Crystal record: TaNb7O12 (R3)

TaNb7O12 was modelled from Nb2O3 (R-3; itself a constructed crystal) by replacing 12.5% of the Nb by Ta in an ordered pattern.

How was it computed?
Structure relaxed by HSE06 in the program VASP. Relaxed separately: r2SCAN (VASP) and the machine-learned potential SevenNet-l3i5+D3(BJ).

Computing times, on virtual CPUs of a shared Intel Xeon server
Method | k-points | One run
HSE06 (VASP) | 2×2×2 | 5.9 min on 16 CPUs
r2SCAN (VASP) | 3×3×3 | 8.2 min on 1 CPU
SevenNet-l3i5+D3(BJ) | n/a | 1.2 s on 1 CPU
One run is the wall time to compute the 20-atom cell from scratch, at fixed geometry with those k-points, plus any analysis of its bands, orbitals and charges, which differs between methods. Semilocal runs correct the energies, forces and stresses of HSE06 (VASP) for a coarse k-mesh, and a single run's time leaves them out.

The HSE06 k-mesh is coarse, which can put its gap about 0.1 eV off.

What does the calculation predict?
Property | HSE06 | r2SCAN | SevenNet-l3i5+D3(BJ)
Band gap (eV) | 0.72 | 0.32 | n/a
Formation energy (eV/atom) | −2.548 | −2.659 | −2.285
Volume per atom (Å³) | 13.50 | 13.67 | 13.84
Harmonic-mean electron mass (m_e) | n/a | 2.597 | n/a
Harmonic-mean hole mass (m_e) | n/a | 1.12 | n/a

In HSE06 the gap is indirect; the valence edge is mainly Nb d and O p.

What is known of its stability?
Its HSE06 energy of mixing from Nb2O3 and Ta2O3 in the R-3 structure is −22 meV/atom.

Where are the atoms?
The crystal is trigonal (R3). Its primitive cell in extended XYZ format, in Å:
20
Lattice="4.0193 2.3205 4.8238 -4.0193 2.3205 4.8238 0 -4.6411 4.8238" pbc="T T T"
O -0.635 1.396 9.78
O 0.628 -1.399 4.682
O -0.892 -1.248 9.78
O 0.897 1.244 4.682
O 1.527 -0.148 9.78
O -1.526 0.155 4.682
O -0.302 -2.975 7.199
O 0.297 2.972 7.272
O 2.727 1.226 7.199
O -2.722 -1.229 7.272
O -2.425 1.749 7.199
O 2.426 -1.743 7.272
Ta 0 0 3.234
Nb 0 0 11.259
Nb -0.675 1.444 6.122
Nb 0.678 -1.441 8.352
Nb -0.913 -1.306 6.122
Nb 0.909 1.307 8.352
Nb 1.588 -0.138 6.122
Nb -1.587 0.134 8.352